Relaxed structures: Fm-3m CaO(100) on P41212 SiO2(100)

6 cells of CaO(100) on 2 of SiO2(100), with [011] along [001]; the film is strained by +1.1% and −2.6% in the plane and +0.6% along its normal. The learned potential PET-MAD placed the film on the substrate, for up to three pairs of terminations. DFT then relaxed up to 6 Å on each side of the interface, with the rest of the substrate held and the rest of the film rigid, and the same atoms of each slab alone.

The interface (48 Ca, 112 O and 32 Si atoms), relaxed in r2SCAN+rVV10:
192
Lattice="0 6.8552 0 -9.9073 0 0 0 0 50.4" pbc="T T F"
O -8.771 3.572 6.56
O -3.817 3.572 6.56
O -9.279 6.293 7.04
O -4.325 6.293 7.04
O -6.868 5.474 7.119
O -1.915 5.474 7.119
Si -8.415 4.84 7.323
Si -3.462 4.84 7.323
Si -5.82 6.593 7.365
Si -0.867 6.593 7.365
O -6.242 1.179 7.831
O -1.288 1.179 7.831
O -8.565 4.765 8.98
O -3.611 4.765 8.98
Si -6.471 1.758 9.356
Si -1.517 1.758 9.356
O -8.001 2.177 9.552
O -3.048 2.177 9.552
O -5.515 3.012 9.639
O -0.561 3.012 9.639
Si -8.929 3.47 9.862
Si -3.975 3.47 9.862
O -6.112 0.462 10.264
O -1.158 0.462 10.264
O -8.733 3.877 11.412
O -3.779 3.877 11.412
Si -5.918 0 11.807
Si -0.964 0 11.807
O -9.338 6.405 12.017
O -4.385 6.405 12.017
O -6.862 5.591 12.145
O -1.908 5.591 12.145
Si -8.395 5.141 12.355
Si -3.441 5.141 12.355
O -6.256 1.264 12.751
O -1.303 1.264 12.751
O -8.605 4.691 13.889
O -3.651 4.691 13.889
Si -6.466 1.714 14.284
Si -1.513 1.714 14.284
O -7.999 2.164 14.494
O -3.046 2.164 14.494
O -5.523 2.978 14.622
O -0.569 2.978 14.622
Si -8.943 3.428 14.832
Si -3.989 3.428 14.832
O -6.128 0.45 15.227
O -1.174 0.45 15.227
O -8.733 3.877 16.365
O -3.779 3.877 16.365
Si -5.918 0 16.761
Si -0.964 0 16.761
O -9.338 6.405 16.971
O -4.385 6.405 16.971
O -6.862 5.591 17.099
O -1.908 5.591 17.099
Si -8.395 5.141 17.309
Si -3.441 5.141 17.309
O -6.256 1.264 17.704
O -1.303 1.264 17.704
O -8.605 4.691 18.842
O -3.651 4.691 18.842
Si -6.466 1.714 19.238
Si -1.513 1.714 19.238
O -7.999 2.164 19.448
O -3.046 2.164 19.448
O -5.523 2.978 19.576
O -0.569 2.978 19.576
Si -8.943 3.428 19.786
Si -3.989 3.428 19.786
O -1.129 0.303 19.942
O -6.148 0.412 20.154
O -8.725 3.9 21.335
O -3.848 3.924 21.326
Si -0.984 6.803 21.496
Si -5.986 0.063 21.727
O -1.942 5.59 21.935
O -9.38 6.42 21.874
O -4.455 6.452 21.993
O -1.423 1.331 22.17
Si -3.474 5.199 22.243
O -6.925 5.672 22.179
Si -8.453 5.173 22.304
O -6.374 1.427 22.498
Si -1.774 1.738 23.68
O -3.346 2.147 23.703
O -3.504 4.796 23.837
O -0.899 3.112 23.911
O -8.805 4.776 23.864
Si -6.555 1.962 24.02
O -5.642 3.331 24.195
O -8.171 2.289 24.26
Si -9.338 3.379 24.547
Si -4.035 3.377 24.48
O -1.439 0.636 24.76
O -6.177 0.915 25.122
Ca -1.649 5.54 25.846
O -3.579 3.364 26.046
O -9.631 3.451 26.147
Ca -7.982 1.377 26.734
Ca -1.528 1.46 26.903
Ca -4.979 1.405 26.95
Ca -8.152 5.01 27.102
Ca -5 5.011 27.063
O -9.822 6.706 27.056
O -3.218 6.683 27.054
O -6.576 3.248 27.196
O -6.568 6.554 27.367
O -1.587 1.607 29.283
O -4.835 1.54 29.43
Ca -6.554 3.203 29.434
O -4.841 4.921 29.427
Ca -3.193 6.631 29.369
Ca -9.864 6.655 29.367
O -8.237 1.542 29.47
Ca -9.844 3.257 29.538
Ca -3.226 3.264 29.55
O -8.243 4.926 29.454
Ca -6.552 6.686 29.531
O -1.585 4.897 29.556
Ca -8.19 1.524 31.857
Ca -4.888 1.524 31.857
Ca -1.585 1.524 31.857
O -9.842 3.238 31.857
O -6.539 3.238 31.857
O -3.237 3.238 31.857
Ca -8.19 4.952 31.857
Ca -4.888 4.952 31.857
Ca -1.585 4.952 31.857
O -9.842 6.665 31.857
O -6.539 6.665 31.857
O -3.237 6.665 31.857
O -8.19 1.524 34.267
O -4.888 1.524 34.267
O -1.585 1.524 34.267
Ca -9.842 3.238 34.267
Ca -6.539 3.238 34.267
Ca -3.237 3.238 34.267
O -8.19 4.952 34.267
O -4.888 4.952 34.267
O -1.585 4.952 34.267
Ca -9.842 6.665 34.267
Ca -6.539 6.665 34.267
Ca -3.237 6.665 34.267
Ca -8.19 1.524 36.677
Ca -4.888 1.524 36.677
Ca -1.585 1.524 36.677
O -9.842 3.238 36.677
O -6.539 3.238 36.677
O -3.237 3.238 36.677
Ca -8.19 4.952 36.677
Ca -4.888 4.952 36.677
Ca -1.585 4.952 36.677
O -9.842 6.665 36.677
O -6.539 6.665 36.677
O -3.237 6.665 36.677
O -8.19 1.524 39.087
O -4.888 1.524 39.087
O -1.585 1.524 39.087
Ca -9.842 3.238 39.087
Ca -6.539 3.238 39.087
Ca -3.237 3.238 39.087
O -8.19 4.952 39.087
O -4.888 4.952 39.087
O -1.585 4.952 39.087
Ca -9.842 6.665 39.087
Ca -6.539 6.665 39.087
Ca -3.237 6.665 39.087
Ca -8.189 1.523 41.485
Ca -4.887 1.523 41.485
Ca -1.584 1.523 41.485
O -9.842 3.237 41.474
O -6.54 3.237 41.474
O -3.237 3.237 41.474
Ca -8.189 4.951 41.485
Ca -4.887 4.951 41.485
Ca -1.584 4.951 41.485
O -9.842 6.665 41.474
O -6.54 6.665 41.474
O -3.237 6.665 41.474
O -8.191 1.521 43.827
O -4.889 1.521 43.827
O -1.586 1.521 43.827
O -8.191 4.949 43.827
O -4.889 4.949 43.827
O -1.586 4.949 43.827
Ca -9.841 3.235 43.86
Ca -6.538 3.235 43.86
Ca -3.236 3.235 43.86
Ca -9.841 6.662 43.86
Ca -6.538 6.662 43.86
Ca -3.236 6.662 43.86

The strained slab of Fm-3m CaO(100) alone (48 Ca and 48 O atoms), relaxed in r2SCAN+rVV10:
96
Lattice="0 6.8552 0 -9.9073 0 0 0 0 30.24" pbc="T T F"
Ca -8.197 1.526 6.742
Ca -4.895 1.526 6.742
Ca -1.593 1.526 6.742
Ca -8.197 4.954 6.742
Ca -4.895 4.954 6.742
Ca -1.593 4.954 6.742
O -9.849 3.24 6.764
O -6.546 3.24 6.764
O -3.244 3.24 6.764
O -9.849 6.668 6.764
O -6.546 6.668 6.764
O -3.244 6.668 6.764
O -8.198 1.527 9.101
O -4.895 1.527 9.101
O -1.593 1.527 9.101
Ca -9.849 3.24 9.111
Ca -6.546 3.24 9.111
Ca -3.244 3.24 9.111
O -8.198 4.955 9.101
O -4.895 4.955 9.101
O -1.593 4.955 9.101
Ca -9.849 6.668 9.111
Ca -6.546 6.668 9.111
Ca -3.244 6.668 9.111
Ca -8.197 1.527 11.506
Ca -4.895 1.527 11.506
Ca -1.593 1.527 11.506
O -9.849 3.241 11.506
O -6.546 3.241 11.506
O -3.244 3.241 11.506
Ca -8.197 4.955 11.506
Ca -4.895 4.955 11.506
Ca -1.593 4.955 11.506
O -9.849 6.669 11.506
O -6.546 6.669 11.506
O -3.244 6.669 11.506
O -8.197 1.527 13.915
O -4.895 1.527 13.915
O -1.593 1.527 13.915
Ca -9.849 3.241 13.915
Ca -6.546 3.241 13.915
Ca -3.244 3.241 13.915
O -8.197 4.955 13.915
O -4.895 4.955 13.915
O -1.593 4.955 13.915
Ca -9.849 6.669 13.915
Ca -6.546 6.669 13.915
Ca -3.244 6.669 13.915
Ca -8.197 1.527 16.325
Ca -4.895 1.527 16.325
Ca -1.593 1.527 16.325
O -9.849 3.241 16.325
O -6.546 3.241 16.325
O -3.244 3.241 16.325
Ca -8.197 4.955 16.325
Ca -4.895 4.955 16.325
Ca -1.593 4.955 16.325
O -9.849 6.669 16.325
O -6.546 6.669 16.325
O -3.244 6.669 16.325
O -8.197 1.527 18.735
O -4.895 1.527 18.735
O -1.593 1.527 18.735
Ca -9.849 3.241 18.735
Ca -6.546 3.241 18.735
Ca -3.244 3.241 18.735
O -8.197 4.955 18.735
O -4.895 4.955 18.735
O -1.593 4.955 18.735
Ca -9.849 6.669 18.735
Ca -6.546 6.669 18.735
Ca -3.244 6.669 18.735
Ca -8.196 1.526 21.133
Ca -4.894 1.526 21.133
Ca -1.592 1.526 21.133
O -9.849 3.241 21.122
O -6.547 3.241 21.122
O -3.245 3.241 21.122
Ca -8.196 4.954 21.133
Ca -4.894 4.954 21.133
Ca -1.592 4.954 21.133
O -9.849 6.668 21.122
O -6.547 6.668 21.122
O -3.245 6.668 21.122
O -8.198 1.524 23.475
O -4.896 1.524 23.475
O -1.593 1.524 23.475
Ca -9.848 3.238 23.509
Ca -6.545 3.238 23.509
Ca -3.243 3.238 23.509
O -8.198 4.952 23.475
O -4.896 4.952 23.475
O -1.593 4.952 23.475
Ca -9.848 6.666 23.509
Ca -6.545 6.666 23.509
Ca -3.243 6.666 23.509
